Relaxed structures from a DFT study of AlMe2(OiPr) adsorbed on bare Si0.5Ge0.5(100), with buckled dimers (p(2×2))

They can include metastable forms and reference structures, such as a clean host or a free molecule. Learned potentials proposed many of the starting structures, and made any amorphous part.

A slab (AlC5Ge28H29OSi28), relaxed in r2SCAN+rVV10 with the first 32 atoms held:
92
Lattice="11.0667 0 0 0 11.0667 0 0 0 34" pbc="T T F"
H 3.598 0.842 5.015
H 9.121 0.841 5.006
H 4.704 1.916 5.021
H 10.257 1.954 5.036
H 0.807 3.582 5.037
H 6.372 3.599 5.017
H 1.93 4.685 5.029
H 7.483 4.721 5.046
H 9.133 6.326 5.044
H 3.584 6.371 5
H 4.724 7.489 5.036
H 10.237 7.505 5.044
H 0.831 9.102 5.049
H 6.342 9.119 5.042
H 1.928 10.234 5.017
H 7.467 10.225 5.018
Ge 2.767 0 5.959
Ge 8.3 0 5.959
Si 0 2.767 5.959
Ge 5.533 2.767 5.959
Ge 2.767 5.533 5.959
Si 8.3 5.533 5.959
Si 0 8.3 5.959
Si 5.533 8.3 5.959
Si 1.383 1.383 7.343
Ge 6.917 1.383 7.343
Si 4.15 4.15 7.343
Ge 9.683 4.15 7.343
Si 1.383 6.917 7.343
Si 6.917 6.917 7.343
Ge 4.15 9.683 7.343
Ge 9.683 9.683 7.343
Si 2.705 2.83 8.675
Si 0.043 5.523 8.705
Ge 5.545 5.516 8.723
Ge 2.768 8.258 8.74
Si 8.248 8.316 8.685
Si 5.538 11.063 8.718
Ge 0.008 0.037 8.758
Ge 8.348 2.719 8.786
Ge 4.099 1.416 9.982
Ge 9.657 6.923 9.982
Si 1.42 9.696 10.043
Si 6.968 4.154 10.058
Si 9.737 1.383 10.235
Si 1.346 4.14 10.15
Ge 4.17 6.887 10.223
Ge 6.889 9.673 10.166
Ge 5.552 2.782 11.396
Si 8.317 5.526 11.362
Ge 0.026 8.318 11.373
Si 2.776 11.06 11.358
Si 0.027 2.763 11.598
Ge 2.713 5.498 11.639
Si 5.53 8.294 11.624
Ge 8.344 11.048 11.627
Si 1.495 1.333 12.847
Si 6.985 6.838 12.825
Si 4.036 9.694 12.845
Ge 9.591 4.186 12.903
Si 9.692 9.548 12.94
Ge 6.96 1.486 13.003
Ge 4.064 3.978 13.037
Ge 1.364 7.063 12.988
Si 4.85 0.648 13.628
Si 0.693 10.356 13.624
Si 6.189 4.791 13.659
Si 10.488 6.114 14.026
Ge 8.691 7.798 14.24
Ge 3.148 2.162 14.515
Ge 7.879 3.249 14.523
Ge 2.391 8.824 14.475
H 2.132 5.202 15.31
H 0.305 3.361 15.361
O 10.587 5.96 15.767
C 1.849 5.476 16.331
C 0.08 3.664 16.388
H 2.026 6.543 16.471
H 10.094 3.465 16.589
C 0.409 5.12 16.602
Al 9.364 7.18 16.602
H 0.154 8.965 16.787
H 7.604 5.319 16.939
H 2.495 4.917 17.01
H 0.692 3.051 17.052
C 10.457 8.557 17.457
H 0.145 5.411 17.624
C 8.047 6.102 17.562
H 9.846 9.398 17.8
H 7.226 6.719 17.941
H 10.981 8.169 18.338
H 8.492 5.603 18.431

A slab (AlC5Ge28H29OSi28), relaxed in r2SCAN+rVV10 with the first 32 atoms held:
92
Lattice="11.0667 0 0 0 11.0667 0 0 0 34" pbc="T T F"
H 3.598 0.842 5.015
H 9.121 0.841 5.006
H 4.704 1.916 5.021
H 10.257 1.954 5.036
H 0.807 3.582 5.037
H 6.372 3.599 5.017
H 1.93 4.685 5.029
H 7.483 4.721 5.046
H 9.133 6.326 5.044
H 3.584 6.371 5
H 4.724 7.489 5.036
H 10.237 7.505 5.044
H 0.831 9.102 5.049
H 6.342 9.119 5.042
H 1.928 10.234 5.017
H 7.467 10.225 5.018
Ge 2.767 0 5.959
Ge 8.3 0 5.959
Si 0 2.767 5.959
Ge 5.533 2.767 5.959
Ge 2.767 5.533 5.959
Si 8.3 5.533 5.959
Si 0 8.3 5.959
Si 5.533 8.3 5.959
Si 1.383 1.383 7.343
Ge 6.917 1.383 7.343
Si 4.15 4.15 7.343
Ge 9.683 4.15 7.343
Si 1.383 6.917 7.343
Si 6.917 6.917 7.343
Ge 4.15 9.683 7.343
Ge 9.683 9.683 7.343
Si 2.711 2.825 8.671
Si 0.04 5.519 8.698
Ge 5.546 5.517 8.723
Ge 2.764 8.265 8.74
Si 8.246 8.32 8.686
Si 5.539 11.064 8.717
Ge 0.005 0.034 8.767
Ge 8.355 2.714 8.79
Ge 4.087 1.397 9.984
Ge 9.649 6.909 9.972
Si 1.344 4.136 10.133
Si 6.957 4.137 10.054
Si 1.407 9.68 10.056
Ge 4.182 6.911 10.217
Ge 6.903 9.697 10.17
Si 9.737 1.381 10.255
Si 2.735 0.009 11.365
Ge 5.533 2.775 11.392
Si 8.277 5.544 11.354
Ge 11.018 8.334 11.373
Si 0.054 2.76 11.602
Ge 2.725 5.493 11.594
Si 5.55 8.315 11.62
Ge 8.357 11.043 11.67
Si 7.036 6.916 12.846
Si 4.089 9.77 12.817
Si 1.497 1.327 12.879
Ge 9.597 4.187 12.88
Ge 6.976 1.528 13.02
Ge 4.081 4.019 13.012
Ge 1.384 7.033 12.956
Si 9.71 9.523 12.98
Si 6.183 4.891 13.624
Si 4.85 0.737 13.659
Si 10.337 6.292 13.678
Si 0.539 10.527 13.98
Ge 2.369 8.867 14.24
Ge 3.137 2.249 14.505
Ge 7.854 3.343 14.523
Ge 8.656 7.854 14.47
H 8.898 0.361 15.259
H 10.737 2.213 15.289
O 0.443 10.692 15.726
C 9.179 0.112 16.287
C 10.95 1.925 16.323
H 0.933 2.127 16.533
H 9.002 10.115 16.451
C 10.619 0.472 16.552
Al 1.649 9.483 16.592
H 10.909 7.638 16.733
H 3.407 0.271 16.975
H 8.531 0.687 16.95
H 10.33 2.548 16.97
C 0.552 8.097 17.428
H 10.884 0.192 17.577
C 2.938 10.562 17.587
H 1.173 7.293 17.834
H 3.741 9.941 17.996
H 11.031 8.493 18.264
H 2.469 0.001 18.439

A slab (AlC5Ge28H29OSi28), relaxed in r2SCAN+rVV10 with the first 32 atoms held:
92
Lattice="11.0667 0 0 0 11.0667 0 0 0 34" pbc="T T F"
H 3.598 0.842 5.015
H 9.121 0.841 5.006
H 4.704 1.916 5.021
H 10.257 1.954 5.036
H 0.807 3.582 5.037
H 6.372 3.599 5.017
H 1.93 4.685 5.029
H 7.483 4.721 5.046
H 9.133 6.326 5.044
H 3.584 6.371 5
H 4.724 7.489 5.036
H 10.237 7.505 5.044
H 0.831 9.102 5.049
H 6.342 9.119 5.042
H 1.928 10.234 5.017
H 7.467 10.225 5.018
Ge 2.767 0 5.959
Ge 8.3 0 5.959
Si 0 2.767 5.959
Ge 5.533 2.767 5.959
Ge 2.767 5.533 5.959
Si 8.3 5.533 5.959
Si 0 8.3 5.959
Si 5.533 8.3 5.959
Si 1.383 1.383 7.343
Ge 6.917 1.383 7.343
Si 4.15 4.15 7.343
Ge 9.683 4.15 7.343
Si 1.383 6.917 7.343
Si 6.917 6.917 7.343
Ge 4.15 9.683 7.343
Ge 9.683 9.683 7.343
Si 2.713 2.824 8.671
Si 0.041 5.526 8.702
Ge 5.542 5.521 8.726
Ge 2.777 8.252 8.744
Si 8.242 8.322 8.686
Si 5.537 11.055 8.712
Ge 0.009 0.031 8.764
Ge 8.344 2.727 8.787
Ge 4.094 1.39 9.974
Ge 9.629 6.902 9.977
Si 1.415 9.672 10.048
Si 6.94 4.136 10.063
Si 1.365 4.157 10.134
Si 9.732 1.391 10.229
Ge 4.189 6.905 10.244
Ge 6.883 9.679 10.171
Ge 5.495 2.78 11.381
Si 8.241 5.561 11.363
Ge 11.043 8.314 11.378
Si 2.758 11.052 11.36
Si 0.051 2.775 11.56
Ge 2.746 5.481 11.642
Ge 8.343 11.054 11.624
Si 5.553 8.309 11.665
Si 1.506 1.373 12.837
Ge 9.648 4.243 12.833
Si 7.037 6.893 12.895
Si 4.045 9.734 12.859
Ge 6.927 1.484 12.971
Ge 4.156 4.003 13.017
Ge 1.448 7.085 13.005
Si 9.661 9.543 12.96
Si 0.648 10.414 13.586
Si 4.81 0.706 13.664
Si 10.388 6.342 13.677
Si 6.102 5.023 14.012
Ge 7.883 3.318 14.278
Ge 3.12 2.246 14.512
Ge 8.684 7.881 14.471
Ge 2.354 8.905 14.477
H 3.362 5.877 15.328
H 5.166 7.751 15.262
O 6.004 5.194 15.755
C 3.675 5.647 16.35
C 5.406 7.498 16.299
H 3.528 4.581 16.531
H 6.455 7.73 16.483
Al 7.202 3.981 16.629
C 5.112 6.045 16.576
H 5.364 2.176 16.812
H 8.993 5.814 16.942
H 4.783 8.126 16.939
H 3.031 6.213 17.024
C 6.087 2.63 17.497
C 8.522 5.062 17.582
H 5.404 5.801 17.603
H 6.693 1.819 17.911
H 9.322 4.438 17.992
H 5.514 3.051 18.33
H 8.075 5.596 18.427

A slab (AlC5Ge28H29OSi28), relaxed in r2SCAN+rVV10 with the first 32 atoms held:
92
Lattice="11.0667 0 0 0 11.0667 0 0 0 34" pbc="T T F"
H 3.598 0.842 5.015
H 9.121 0.841 5.006
H 4.704 1.916 5.021
H 10.257 1.954 5.036
H 0.807 3.582 5.037
H 6.372 3.599 5.017
H 1.93 4.685 5.029
H 7.483 4.721 5.046
H 9.133 6.326 5.044
H 3.584 6.371 5
H 4.724 7.489 5.036
H 10.237 7.505 5.044
H 0.831 9.102 5.049
H 6.342 9.119 5.042
H 1.928 10.234 5.017
H 7.467 10.225 5.018
Ge 2.767 0 5.959
Ge 8.3 0 5.959
Si 0 2.767 5.959
Ge 5.533 2.767 5.959
Ge 2.767 5.533 5.959
Si 8.3 5.533 5.959
Si 0 8.3 5.959
Si 5.533 8.3 5.959
Si 1.383 1.383 7.343
Ge 6.917 1.383 7.343
Si 4.15 4.15 7.343
Ge 9.683 4.15 7.343
Si 1.383 6.917 7.343
Si 6.917 6.917 7.343
Ge 4.15 9.683 7.343
Ge 9.683 9.683 7.343
Si 2.716 2.818 8.671
Si 0.041 5.525 8.702
Ge 5.546 5.524 8.718
Ge 2.771 8.257 8.74
Si 8.236 8.328 8.69
Si 5.541 11.059 8.721
Ge 0.008 0.029 8.764
Ge 8.346 2.72 8.787
Ge 4.11 1.411 9.99
Si 6.956 4.155 10.05
Ge 9.645 6.925 9.973
Si 1.352 4.132 10.126
Si 1.432 9.693 10.051
Si 9.718 1.364 10.235
Ge 4.19 6.907 10.224
Ge 6.883 9.681 10.191
Ge 5.58 2.767 11.386
Si 8.287 5.547 11.355
Ge 0 8.325 11.378
Si 2.804 11.037 11.364
Si 0.031 2.752 11.557
Ge 2.732 5.486 11.594
Si 5.526 8.305 11.667
Ge 8.329 11.058 11.674
Si 1.45 1.288 12.804
Ge 9.591 4.151 12.864
Si 7.033 6.885 12.865
Si 4.038 9.727 12.89
Ge 6.899 1.506 13.009
Ge 4.125 4.026 12.987
Ge 1.425 7.038 12.982
Si 9.642 9.498 12.981
Si 10.386 6.237 13.641
Si 0.646 10.313 13.621
Si 6.237 4.837 13.665
Si 4.951 0.518 14.015
Ge 3.142 2.187 14.27
Ge 7.898 3.264 14.524
Ge 8.701 7.782 14.475
Ge 2.368 8.807 14.471
H 5.833 8.836 15.302
H 7.672 10.688 15.304
O 5.052 0.347 15.758
C 5.617 9.112 16.338
C 7.381 10.935 16.328
H 7.548 0.933 16.496
H 4.567 8.904 16.544
Al 3.839 1.551 16.622
C 5.941 10.564 16.582
H 5.645 3.392 16.776
H 6.239 8.485 16.979
H 8.027 10.364 16.998
H 2.081 10.759 16.978
C 4.939 2.927 17.471
C 2.544 0.463 17.6
H 5.668 10.834 17.608
H 4.323 3.728 17.89
H 1.737 1.08 18.007
H 5.53 2.519 18.298
H 3.007 11.018 18.451

A slab (AlC5Ge28H29OSi28), relaxed in r2SCAN+rVV10 with the first 32 atoms held:
92
Lattice="11.0667 0 0 0 11.0667 0 0 0 34" pbc="T T F"
H 3.598 0.842 5.015
H 9.121 0.841 5.006
H 4.704 1.916 5.021
H 10.257 1.954 5.036
H 0.807 3.582 5.037
H 6.372 3.599 5.017
H 1.93 4.685 5.029
H 7.483 4.721 5.046
H 9.133 6.326 5.044
H 3.584 6.371 5
H 4.724 7.489 5.036
H 10.237 7.505 5.044
H 0.831 9.102 5.049
H 6.342 9.119 5.042
H 1.928 10.234 5.017
H 7.467 10.225 5.018
Ge 2.767 0 5.959
Ge 8.3 0 5.959
Si 0 2.767 5.959
Ge 5.533 2.767 5.959
Ge 2.767 5.533 5.959
Si 8.3 5.533 5.959
Si 0 8.3 5.959
Si 5.533 8.3 5.959
Si 1.383 1.383 7.343
Ge 6.917 1.383 7.343
Si 4.15 4.15 7.343
Ge 9.683 4.15 7.343
Si 1.383 6.917 7.343
Si 6.917 6.917 7.343
Ge 4.15 9.683 7.343
Ge 9.683 9.683 7.343
Si 2.714 2.82 8.669
Si 0.042 5.516 8.701
Ge 5.546 5.517 8.727
Ge 2.758 8.271 8.739
Si 8.253 8.314 8.686
Si 5.544 11.059 8.718
Ge 11.064 0.042 8.765
Ge 8.352 2.718 8.79
Ge 4.096 1.399 9.982
Ge 9.651 6.902 9.981
Si 1.345 4.125 10.132
Si 6.957 4.138 10.062
Si 1.398 9.688 10.052
Ge 4.175 6.917 10.214
Ge 6.916 9.694 10.168
Si 9.728 1.388 10.258
Si 2.712 0.038 11.35
Ge 5.535 2.771 11.4
Si 8.274 5.544 11.368
Ge 11.003 8.354 11.375
Si 0.052 2.76 11.609
Ge 2.736 5.478 11.587
Si 5.561 8.307 11.611
Ge 8.357 11.042 11.678
Si 4.137 9.825 12.77
Si 1.469 1.314 12.893
Ge 9.586 4.173 12.898
Si 7.039 6.919 12.866
Ge 1.328 6.972 12.937
Ge 6.98 1.525 13.036
Ge 4.102 4.024 13.019
Si 9.745 9.567 12.995
Si 6.21 4.88 13.649
Si 4.829 0.798 13.662
Si 10.267 6.298 13.689
Ge 2.163 9.056 13.923
Si 0.384 10.707 14.195
Ge 3.094 2.28 14.505
Ge 8.643 7.914 14.472
Ge 7.874 3.314 14.553
H 3.859 6.772 15.009
H 5.133 8.919 15.511
O 2.393 8.937 15.81
C 3.482 6.775 16.038
H 2.509 6.28 16.053
C 4.721 8.918 16.524
H 4.176 6.191 16.646
C 3.393 8.19 16.562
Al 1.073 10.059 16.589
H 10.637 7.96 16.876
H 4.609 9.95 16.859
H 2.851 0.805 17.172
H 5.443 8.419 17.173
C 10.856 8.859 17.461
H 3.006 8.177 17.588
C 2.004 0.331 17.675
H 9.895 9.345 17.656
H 1.332 1.138 17.983
H 0.178 8.53 18.432
H 2.381 10.937 18.596

A slab (AlC5Ge28H29OSi28), relaxed in r2SCAN+rVV10 with the first 32 atoms held:
92
Lattice="11.0667 0 0 0 11.0667 0 0 0 34" pbc="T T F"
H 3.598 0.842 5.015
H 9.121 0.841 5.006
H 4.704 1.916 5.021
H 10.257 1.954 5.036
H 0.807 3.582 5.037
H 6.372 3.599 5.017
H 1.93 4.685 5.029
H 7.483 4.721 5.046
H 9.133 6.326 5.044
H 3.584 6.371 5
H 4.724 7.489 5.036
H 10.237 7.505 5.044
H 0.831 9.102 5.049
H 6.342 9.119 5.042
H 1.928 10.234 5.017
H 7.467 10.225 5.018
Ge 2.767 0 5.959
Ge 8.3 0 5.959
Si 0 2.767 5.959
Ge 5.533 2.767 5.959
Ge 2.767 5.533 5.959
Si 8.3 5.533 5.959
Si 0 8.3 5.959
Si 5.533 8.3 5.959
Si 1.383 1.383 7.343
Ge 6.917 1.383 7.343
Si 4.15 4.15 7.343
Ge 9.683 4.15 7.343
Si 1.383 6.917 7.343
Si 6.917 6.917 7.343
Ge 4.15 9.683 7.343
Ge 9.683 9.683 7.343
Si 2.721 2.817 8.669
Si 0.045 5.521 8.697
Ge 5.536 5.533 8.718
Si 8.238 8.328 8.684
Si 5.539 11.056 8.712
Ge 0.012 0.022 8.771
Ge 8.343 2.726 8.791
Ge 2.769 8.259 8.75
Ge 4.097 1.384 9.98
Si 6.925 4.145 10.047
Ge 9.642 6.913 9.959
Si 1.368 4.147 10.123
Si 1.427 9.684 10.076
Si 9.729 1.377 10.236
Ge 4.188 6.913 10.243
Ge 6.882 9.682 10.178
Si 8.24 5.574 11.32
Ge 5.516 2.777 11.362
Ge 11.037 8.31 11.39
Si 2.786 11.046 11.39
Si 0.081 2.738 11.55
Ge 2.756 5.465 11.624
Si 5.526 8.338 11.675
Ge 8.342 11.049 11.654
Ge 9.684 4.256 12.754
Si 1.535 1.365 12.871
Ge 6.768 1.394 12.923
Si 7.04 6.915 12.853
Si 4.066 9.792 12.899
Ge 4.108 3.928 12.99
Ge 1.467 7.066 13
Si 9.671 9.531 12.992
Si 0.678 10.395 13.595
Si 10.414 6.325 13.661
Si 6.04 5.04 13.873
Ge 7.824 3.325 14.055
Si 4.937 0.5 14.188
Ge 2.37 8.882 14.448
Ge 8.686 7.826 14.473
Ge 3.138 2.213 14.562
H 3.412 5.955 15.263
H 5.212 7.791 15.351
O 6.036 5.203 15.703
H 6.372 10.251 15.768
C 5.571 10.987 15.876
Al 7.557 4.355 16.212
C 3.696 5.643 16.271
H 5.962 0.769 16.444
H 3.527 4.57 16.365
C 5.432 7.477 16.375
H 4.757 10.541 16.452
C 5.126 6.015 16.565
H 6.478 7.702 16.59
H 3.043 6.17 16.968
H 4.797 8.066 17.039
H 5.396 5.701 17.578
C 8.092 4.753 18.031
H 9.109 4.413 18.232
H 8.051 5.829 18.22
H 7.433 4.261 18.754

A slab (AlC5Ge28H29OSi28), relaxed in r2SCAN+rVV10 with the first 32 atoms held:
92
Lattice="11.0667 0 0 0 11.0667 0 0 0 34" pbc="T T F"
H 3.598 0.842 5.015
H 9.121 0.841 5.006
H 4.704 1.916 5.021
H 10.257 1.954 5.036
H 0.807 3.582 5.037
H 6.372 3.599 5.017
H 1.93 4.685 5.029
H 7.483 4.721 5.046
H 9.133 6.326 5.044
H 3.584 6.371 5
H 4.724 7.489 5.036
H 10.237 7.505 5.044
H 0.831 9.102 5.049
H 6.342 9.119 5.042
H 1.928 10.234 5.017
H 7.467 10.225 5.018
Ge 2.767 0 5.959
Ge 8.3 0 5.959
Si 0 2.767 5.959
Ge 5.533 2.767 5.959
Ge 2.767 5.533 5.959
Si 8.3 5.533 5.959
Si 0 8.3 5.959
Si 5.533 8.3 5.959
Si 1.383 1.383 7.343
Ge 6.917 1.383 7.343
Si 4.15 4.15 7.343
Ge 9.683 4.15 7.343
Si 1.383 6.917 7.343
Si 6.917 6.917 7.343
Ge 4.15 9.683 7.343
Ge 9.683 9.683 7.343
Si 5.533 0.001 8.715
Si 2.713 2.823 8.678
Si 0.058 5.515 8.7
Ge 5.544 5.518 8.724
Ge 2.76 8.265 8.745
Si 8.246 8.315 8.682
Ge 0.004 0.037 8.759
Ge 8.348 2.717 8.791
Ge 4.104 1.41 9.997
Ge 9.66 6.909 9.958
Si 6.943 4.133 10.06
Si 1.4 9.694 10.056
Si 9.738 1.378 10.243
Si 1.365 4.14 10.153
Ge 4.164 6.893 10.223
Ge 6.894 9.69 10.156
Si 8.351 5.483 11.317
Ge 5.512 2.794 11.419
Ge 11.062 8.306 11.368
Si 2.764 11.055 11.366
Ge 8.316 0.001 11.649
Si 0.038 2.765 11.592
Si 5.528 8.321 11.604
Ge 2.734 5.495 11.654
Si 7.045 6.844 12.71
Si 1.529 1.378 12.862
Ge 9.592 4.173 12.884
Si 9.712 9.577 12.944
Si 4.033 9.713 12.86
Ge 6.951 1.531 13.027
Ge 4.168 4.044 13.048
Ge 1.334 7.046 12.957
Si 4.837 0.688 13.648
Si 0.723 10.394 13.623
Si 6.205 4.992 13.951
Si 10.615 5.954 14.115
Ge 8.903 7.702 14.238
Ge 2.357 8.806 14.436
Ge 3.166 2.241 14.52
Ge 7.918 3.271 14.54
Al 6.764 7.585 15.331
O 6.025 5.914 15.502
H 0.785 4.658 15.818
C 0.017 5.436 15.868
H 3.433 5.598 15.901
H 6.181 9.97 15.894
H 4.715 8.983 16.061
C 5.794 9.004 16.229
H 5.415 4.188 16.418
H 10.224 5.027 16.401
H 0.418 6.282 16.431
C 5.411 5.253 16.676
C 3.995 5.752 16.824
H 3.974 6.815 17.07
H 5.97 8.95 17.309
H 3.493 5.199 17.62
H 7.309 5.127 17.681
C 6.3 5.495 17.871
H 6.339 6.559 18.12
H 5.901 4.969 18.74

A slab (AlC5Ge28H29OSi28), relaxed in r2SCAN+rVV10 with the first 32 atoms held:
92
Lattice="11.0667 0 0 0 11.0667 0 0 0 34" pbc="T T F"
H 3.598 0.842 5.015
H 9.121 0.841 5.006
H 4.704 1.916 5.021
H 10.257 1.954 5.036
H 0.807 3.582 5.037
H 6.372 3.599 5.017
H 1.93 4.685 5.029
H 7.483 4.721 5.046
H 9.133 6.326 5.044
H 3.584 6.371 5
H 4.724 7.489 5.036
H 10.237 7.505 5.044
H 0.831 9.102 5.049
H 6.342 9.119 5.042
H 1.928 10.234 5.017
H 7.467 10.225 5.018
Ge 2.767 0 5.959
Ge 8.3 0 5.959
Si 0 2.767 5.959
Ge 5.533 2.767 5.959
Ge 2.767 5.533 5.959
Si 8.3 5.533 5.959
Si 0 8.3 5.959
Si 5.533 8.3 5.959
Si 1.383 1.383 7.343
Ge 6.917 1.383 7.343
Si 4.15 4.15 7.343
Ge 9.683 4.15 7.343
Si 1.383 6.917 7.343
Si 6.917 6.917 7.343
Ge 4.15 9.683 7.343
Ge 9.683 9.683 7.343
Si 2.719 2.822 8.67
Si 0.04 5.527 8.703
Ge 5.527 5.532 8.723
Ge 2.766 8.261 8.747
Si 8.248 8.319 8.692
Si 5.544 11.054 8.71
Ge 0.013 0.022 8.765
Ge 8.345 2.726 8.784
Ge 4.107 1.39 9.971
Si 6.937 4.148 10.042
Ge 9.653 6.917 9.993
Si 1.371 4.157 10.127
Si 1.403 9.668 10.072
Si 9.73 1.377 10.222
Ge 4.165 6.907 10.249
Ge 6.889 9.684 10.175
Si 8.211 5.591 11.334
Ge 5.508 2.791 11.361
Ge 0.008 8.292 11.429
Si 2.765 11.061 11.353
Si 0.061 2.754 11.533
Si 5.55 8.308 11.65
Ge 8.371 11.038 11.646
Ge 2.713 5.493 11.659
Ge 9.614 4.253 12.727
Si 1.511 1.359 12.843
Si 4.029 9.71 12.847
Si 7.032 6.9 12.882
Ge 6.9 1.469 12.959
Ge 4.167 4.016 12.97
Si 9.665 9.509 12.999
Ge 1.347 7.025 13.055
Si 0.666 10.379 13.601
Si 4.779 0.686 13.656
Si 10.385 6.15 14.049
Si 5.952 5.178 14.086
Ge 7.621 3.398 14.298
Ge 3.143 2.272 14.477
Ge 8.636 7.865 14.494
Ge 2.369 8.861 14.458
Al 9.809 3.471 15.262
O 10.517 5.139 15.562
C 5.473 5.716 15.831
H 4.703 6.492 15.768
H 10.432 1.096 15.856
H 0.772 2.139 16.146
C 10.751 2.076 16.222
H 5.073 4.878 16.405
H 6.33 6.136 16.361
H 1.563 6.596 16.364
H 0.13 7.636 16.483
C 0.647 6.78 16.925
C 10.826 5.564 16.951
H 10.479 2.121 17.283
H 8.966 6.599 17.254
H 0.308 4.712 17.365
H 8.897 4.872 17.658
C 9.524 5.769 17.692
H 0.921 7.048 17.947
H 9.728 5.994 18.74

The free adsorbate (AlC5H13O), relaxed in r2SCAN+rVV10:
20
AlC5H13O
Al -1.163 0.813 0.355
C -0.253 2.043 1.562
H -0.947 2.689 2.104
H 0.432 2.697 1.013
H 0.357 1.519 2.304
C -3.044 0.905 -0.115
H -3.309 1.884 -0.524
H -3.682 0.761 0.762
H -3.32 0.15 -0.852
C 1.776 -0.55 -1.609
C 1.103 -0.788 -0.268
C 1.208 -2.24 0.167
O -0.265 -0.435 -0.365
H 2.834 -0.815 -1.569
H 1.693 0.498 -1.9
H 1.292 -1.157 -2.377
H 1.598 -0.158 0.489
H 0.719 -2.389 1.131
H 0.719 -2.882 -0.568
H 2.252 -2.546 0.258
